Relaxed crystal structures

Sr2TaSbO6 (R3), relaxed in r2SCAN:
{"group": "R3", "cell": {"a": 5.811, "c": 16.247}, "sites": [["Sr", "3a", 0, 0, 0.265], ["Sr", "3a", 0, 0, 0.7759], ["Sb", "3a", 0, 0, 0.0079], ["Ta", "3a", 0, 0, 0.4854], ["O", "9b", 0.095, 0.3504, 0.0619], ["O", "9b", 0.9267, 0.636, 0.8723]]}

Sr2BiTaO6 (R3), relaxed in r2SCAN:
{"group": "R3", "cell": {"a": 5.937, "c": 14.804}, "sites": [["Sr", "3a", 0, 0, 0.265], ["Sr", "3a", 0, 0, 0.7667], ["Bi", "3a", 0, 0, 0.0027], ["Ta", "3a", 0, 0, 0.496], ["O", "9b", 0.0978, 0.3721, 0.0733], ["O", "9b", 0.9093, 0.6434, 0.8943]]}

SrCeTa2O8 (C2), relaxed in r2SCAN:
{"group": "I2", "cell": {"a": 5.55, "b": 11.219, "c": 5.096, "beta": 96.51}, "sites": [["Sr", "2a", 0, 0.631, 0], ["Ce", "2b", 0, 0.3614, 0.5], ["Ta", "2a", 0, 0.0952, 0], ["Ta", "2b", 0, 0.9043, 0.5], ["O", "4c", 0.2289, 0.0265, 0.7815], ["O", "4c", 0.7698, 0.9631, 0.7324], ["O", "4c", 0.1348, 0.2087, 0.245], ["O", "4c", 0.8307, 0.7959, 0.268]]}

SrTaSbO6 (P312), relaxed in PBE:
{"group": "P312", "cell": {"a": 5.377, "c": 5.392}, "sites": [["Sr", "1a", 0, 0, 0], ["Sb", "1d", "1/3", "2/3", 0.5], ["Ta", "1f", "2/3", "1/3", 0.5], ["O", "6l", 0.3815, 0.001, 0.2939]]}

Sr2BiTaO6 (R3), relaxed in PBE:
{"group": "R3", "cell": {"a": 5.961, "c": 15.222}, "sites": [["Sr", "3a", 0, 0, 0.265], ["Sr", "3a", 0, 0, 0.7691], ["Bi", "3a", 0, 0, 0.0012], ["Ta", "3a", 0, 0, 0.4919], ["O", "9b", 0.0948, 0.3717, 0.0681], ["O", "9b", 0.9132, 0.6425, 0.8872]]}

TlSr2TaO6 (R3), relaxed in PBE:
{"group": "R3", "cell": {"a": 5.919, "c": 14.368}, "sites": [["Sr", "3a", 0, 0, 0.262], ["Sr", "3a", 0, 0, 0.7588], ["Tl", "3a", 0, 0, 0.0018], ["Ta", "3a", 0, 0, 0.4989], ["O", "9b", 0.1013, 0.3676, 0.0788], ["O", "9b", 0.9018, 0.6481, 0.9045]]}

SrBiTaO6 (P312), relaxed in PBE:
{"group": "P312", "cell": {"a": 5.527, "c": 5.38}, "sites": [["Sr", "1a", 0, 0, 0], ["Bi", "1d", "1/3", "2/3", 0.5], ["Ta", "1f", "2/3", "1/3", 0.5], ["O", "6l", 0.3862, 0.0165, 0.2881]]}

SrTaAsO6 (P312), relaxed in PBE:
{"group": "P312", "cell": {"a": 5.181, "c": 5.402}, "sites": [["Sr", "1a", 0, 0, 0], ["As", "1d", "1/3", "2/3", 0.5], ["Ta", "1f", "2/3", "1/3", 0.5], ["O", "6l", 0.3741, -0.0187, 0.3017]]}
